Relaxed point defects in Ti3OsRe2Si3 (Amm2)

Each is one defect in a periodic cell, named by the atoms that it adds and removes. Nearby atoms may have rearranged, and its site needn't be the most stable one. Unless it was free, the lattice is the bulk crystal's, which may come from another functional.

One Ti vacancy (Os6Re12Si18Ti17), relaxed in r2SCAN:
53
Lattice="6.4609 0 6.7432 6.4609 -5.8593 -3.3716 12.9219 0 -6.7432" pbc="T T T"
Si 17.924 -4.017 -6.758
Si 14.552 -3.946 -6.728
Si 12.925 0 -6.654
Re 14.565 -1.559 -5.886
Ti 12.921 -3.478 -4.748
Ti 9.711 -3.428 -4.65
Ti 16.155 -3.428 -4.708
Ti 19.384 -3.425 -4.674
Ti 9.75 0 -4.089
Si 8.091 -1.914 -3.356
Si 11.464 -1.842 -3.386
Si 14.382 -1.848 -3.392
Si 17.755 -1.923 -3.34
Re 8.104 -4.3 -2.514
Re 11.314 -4.324 -2.491
Re 14.538 -4.326 -2.492
Re 17.768 -4.334 -2.485
Re 20.988 -4.336 -2.485
Os 4.834 0 -1.768
Os 8.077 0 -1.77
Os 11.275 0 -1.759
Os 14.564 0 -1.76
Ti 6.46 -2.381 -1.376
Ti 16.134 -2.402 -1.355
Ti 3.25 -2.432 -1.279
Ti 9.694 -2.432 -1.336
Ti 12.923 -2.434 -1.302
Ti 19.386 -2.401 -1.318
Si 12.918 0 -0.058
Si 7.921 -4.012 -0.021
Si 11.294 -3.936 0.031
Si 14.56 -3.924 0.042
Si 17.742 -3.927 0.015
Si 3.236 0 -0.015
Si 6.463 0 -0.026
Si 9.694 0 -0.038
Si 16.146 0 -0.037
Re 17.742 -1.554 0.852
Re 4.853 -1.536 0.881
Re 8.077 -1.533 0.879
Re 11.308 -1.525 0.886
Re 14.527 -1.524 0.887
Ti 9.673 -3.457 2.017
Ti 12.925 -3.458 2.054
Ti 9.683 0 2.648
Ti 3.181 0 2.67
Ti 6.465 0 2.673
Ti 12.918 0 2.659
Si 8.099 -1.935 3.414
Si 11.281 -1.932 3.387
Re 11.281 -4.305 4.224
Os 4.885 0 4.989
Os 8.06 0 4.992

One Re vacancy (Os6Re11Si18Ti18), relaxed in r2SCAN:
53
Lattice="6.4609 0 6.7432 6.4609 -5.8593 -3.3716 12.9219 0 -6.7432" pbc="T T T"
Si 14.535 -3.921 -6.716
Si 17.738 -3.935 -6.704
Re 11.296 -1.527 -5.865
Re 14.535 -1.523 -5.865
Os 14.535 -5.858 -5.138
Ti 9.702 -3.46 -4.692
Ti 12.928 -3.521 -4.663
Ti 16.135 -3.536 -4.661
Ti 19.374 -3.402 -4.731
Ti 9.683 -0.008 -4.09
Ti 12.921 -0.018 -4.064
Si 9.702 -5.858 -3.413
Si 19.382 -5.835 -3.436
Si 22.616 -5.847 -3.409
Si 17.737 -1.952 -3.353
Si 14.541 -1.949 -3.356
Si 8.083 -1.933 -3.332
Si 11.311 -1.94 -3.341
Re 8.078 -4.351 -2.494
Re 11.348 -4.368 -2.499
Re 17.725 -4.366 -2.508
Re 4.85 -4.332 -2.494
Re 14.536 -4.348 -2.476
Re 21 -4.333 -2.501
Os 14.558 -0.021 -1.775
Os 4.914 -0.007 -1.734
Os 11.231 -0.005 -1.737
Ti 9.718 -2.451 -1.341
Ti 3.221 -2.407 -1.324
Ti 6.451 -2.446 -1.321
Ti 12.936 -2.406 -1.323
Ti 16.15 -2.422 -1.31
Ti 19.375 -2.429 -1.325
Ti 19.396 -5.851 -0.731
Si 8.081 -3.945 0.037
Si 11.334 -3.931 0.025
Si 14.54 -3.943 0.029
Si 17.774 -3.942 0.029
Si 19.374 -0.014 -0.014
Si 6.614 -0.199 0.084
Si 9.534 -0.21 0.093
Re 4.811 -1.527 0.875
Re 11.356 -1.519 0.873
Re 14.541 -1.518 0.874
Ti 9.693 -3.377 2.013
Ti 12.939 -3.455 2.054
Ti 3.225 -0.012 2.65
Ti 6.461 -0.032 2.674
Ti 9.704 -0.02 2.692
Si 8.069 -1.933 3.407
Si 11.34 -1.924 3.399
Os 4.852 -0.005 4.976
Os 8.061 -0.003 4.999

One Os vacancy (Os5Re12Si18Ti18), relaxed in r2SCAN:
53
Lattice="6.4609 0 6.7432 6.4609 -5.8593 -3.3716 12.9219 0 -6.7432" pbc="T T T"
Si 14.535 -3.941 -6.725
Si 17.738 -3.938 -6.726
Re 11.27 -1.503 -5.873
Re 14.543 -1.538 -5.864
Ti 9.685 -3.456 -4.707
Ti 16.145 -3.461 -4.703
Ti 19.383 -3.453 -4.732
Ti 12.915 -3.443 -4.717
Ti 9.682 0 -4.166
Ti 12.919 0 -4.001
Si 8.074 -1.918 -3.353
Si 11.277 -1.921 -3.355
Si 14.536 -1.938 -3.36
Si 17.799 -1.937 -3.343
Re 4.809 -4.356 -2.502
Re 17.805 -4.357 -2.514
Re 8.082 -4.321 -2.493
Re 11.308 -4.333 -2.486
Re 14.533 -4.347 -2.499
Re 20.997 -4.331 -2.501
Os 4.829 0 -1.766
Os 8.063 0 -1.766
Os 11.257 0 -1.764
Ti 12.922 -2.407 -1.36
Ti 16.164 -2.421 -1.358
Ti 3.224 -2.403 -1.336
Ti 6.454 -2.416 -1.345
Ti 9.684 -2.399 -1.332
Ti 19.392 -2.398 -1.322
Si 16.016 0 -0.254
Si 13.06 0 -0.25
Si 8.075 -3.921 0.012
Si 11.338 -3.923 0.028
Si 14.542 -3.918 0.017
Si 17.767 -3.926 0.014
Si 0.012 0 0.008
Si 3.23 0 -0.004
Si 6.45 0 -0.044
Si 9.69 0 -0.03
Re 4.847 -1.526 0.886
Re 8.072 -1.512 0.873
Re 11.344 -1.503 0.858
Re 14.536 -1.528 0.871
Ti 9.703 -3.438 2.014
Ti 12.931 -3.461 2.05
Ti 9.697 0 2.648
Ti 12.921 0 2.586
Ti 6.476 0 2.656
Ti 3.231 0 2.76
Si 8.081 -1.941 3.389
Si 11.306 -1.933 3.385
Os 4.912 0 4.992
Os 8.089 0 4.983

One Si vacancy (Os6Re12Si17Ti18), relaxed in r2SCAN:
53
Lattice="6.4609 0 6.7432 6.4609 -5.8593 -3.3716 12.9219 0 -6.7432" pbc="T T T"
Si 14.521 -3.907 -6.735
Si 17.774 -3.938 -6.73
Re 11.337 -1.496 -5.876
Re 14.503 -1.499 -5.873
Ti 9.696 -3.442 -4.715
Ti 12.923 -3.407 -4.726
Ti 16.139 -3.418 -4.718
Ti 19.381 -3.448 -4.7
Ti 12.918 0 -4.233
Ti 9.69 0 -4.095
Si 8.06 -1.953 -3.364
Si 11.313 -1.921 -3.358
Si 14.522 -1.912 -3.355
Si 17.782 -1.931 -3.337
Re 4.876 -4.363 -2.504
Re 8.042 -4.361 -2.502
Re 11.305 -4.339 -2.498
Re 14.539 -4.327 -2.492
Re 17.759 -4.331 -2.49
Re 21.001 -4.343 -2.497
Os 4.848 0 -1.766
Os 8.085 0 -1.777
Os 11.298 0 -1.77
Os 14.531 0 -1.761
Ti 6.462 -2.452 -1.354
Ti 3.235 -2.417 -1.344
Ti 9.678 -2.441 -1.346
Ti 12.92 -2.411 -1.328
Ti 16.16 -2.405 -1.329
Ti 19.382 -2.249 -1.253
Si 8.062 -3.947 0.016
Si 11.321 -3.928 0.034
Si 14.522 -3.921 0.039
Si 17.787 -3.909 0.015
Si 3.196 0 -0.041
Si 6.468 0 -0.033
Si 9.693 0 -0.027
Si 12.911 0 -0.029
Si 16.181 0 -0.047
Re 4.844 -1.52 0.874
Re 8.078 -1.532 0.88
Re 11.298 -1.529 0.881
Re 14.54 -1.516 0.874
Ti 9.699 -3.454 2.042
Ti 12.921 -3.611 2.118
Ti 3.244 0 2.678
Ti 6.463 0 2.706
Ti 9.675 0 2.709
Ti 12.92 0 2.66
Si 11.326 -1.95 3.387
Si 8.061 -1.938 3.41
Os 4.902 0 5.002
Os 8.019 0 5.003
